Computed properties of Mo4NiGaS8 (F-43m)

This crystal was derived from Cr4NiGaS8 (F-43m; itself a constructed crystal) by replacing Cr by Mo.

PBEsol: plane-wave DFT (our DFT code), gave the structure
HSE06: hybrid DFT (VASP), at the PBEsol geometry
MACE-MPA-0: machine-learned potential, relaxed for itself

Computing times, on virtual CPUs of a shared AMD EPYC server
Method | k-points | One run
PBEsol (our DFT code) | 6×6×6 | 34 s on 1 CPU
TM (VASP) | 6×6×6 | not given
r2SCAN (our DFT code) | 6×6×6 | 30 s on 1 CPU
HSE06 (VASP) | 6×6×6 | not given
MACE-MPA-0 | n/a | under 1 s on 1 CPU
PBEsol+DMFT (w2dynamics) | 6×6×6 | not given
One run is the wall time to compute the 14-atom cell from scratch, at fixed geometry with those k-points, plus any analysis of its bands, orbitals and charges, which differs between methods. HSE06 (VASP) takes its exact exchange from every second k-point along each axis. DMFT's k-points and times are for primitive cells, which can have fewer atoms, and one run covers its bands and all the iterations of its loop.

The properties listed below are for a state with no moment on Ni. The formation energy's elemental references include the S8 molecule. HSE06 tends to make a metal's bands too wide and its moments too large, so a GGA is often nearer to measurement. The density of states is a broadened average over interpolated bands, and can be 20% or more from the value at the Fermi level itself.

The crystal is cubic (F-43m). Its primitive cell in POSCAR format:
Mo4NiGaS8
1.0
0 4.9087 4.9087
4.9087 0 4.9087
4.9087 4.9087 0
S Mo Ni Ga
8 4 1 1
Direct
0.6136 0.1593 0.6136
0.6136 0.6136 0.1593
0.6136 0.6136 0.6136
0.1593 0.6136 0.6136
0.1208 0.6377 0.1208
0.1208 0.1208 0.6377
0.1208 0.1208 0.1208
0.6377 0.1208 0.1208
0.3533 0.9402 0.3533
0.3533 0.3533 0.9402
0.3533 0.3533 0.3533
0.9402 0.3533 0.3533
0 0 0
0.75 0.75 0.75

Property | PBEsol | HSE06 | MACE-MPA-0
Formation energy (eV/atom) | −0.832 | n/a | −0.720
Volume per atom (Å³) | 16.90 | n/a | 17.29
Bulk modulus (GPa) | 140 | n/a | 131
Density of states within 0.4 eV of E_F (states/eV per atom) | 0.46 | 0.40 | n/a
Shear modulus (GPa) | 40 | n/a | 48
Debye temperature from elasticity (K) | 357 | n/a | 391

It has no band gap in PBEsol, and the states at the Fermi level are mainly Mo d. It has none in HSE06 either. The hybrid HSE06 in our DFT code has no result, as its electronic state failed the program's own checks. Dynamical mean-field theory (PBEsol+DMFT in w2dynamics; U = 3.2 eV and J = 0.53 eV on Mo d; U = 8.5 eV and J = 0.93 eV on Ni d; a static U of 3 eV on S p) describes the paramagnet at 600 K. Such results depend on U and J, and some true Mott insulators stay metals. The paramagnet is a Fermi liquid. It has a mass enhancement of 1.2 and no large unscreened d moment.

At 0 K, PBEsol finds no imaginary vibration at the zone centre.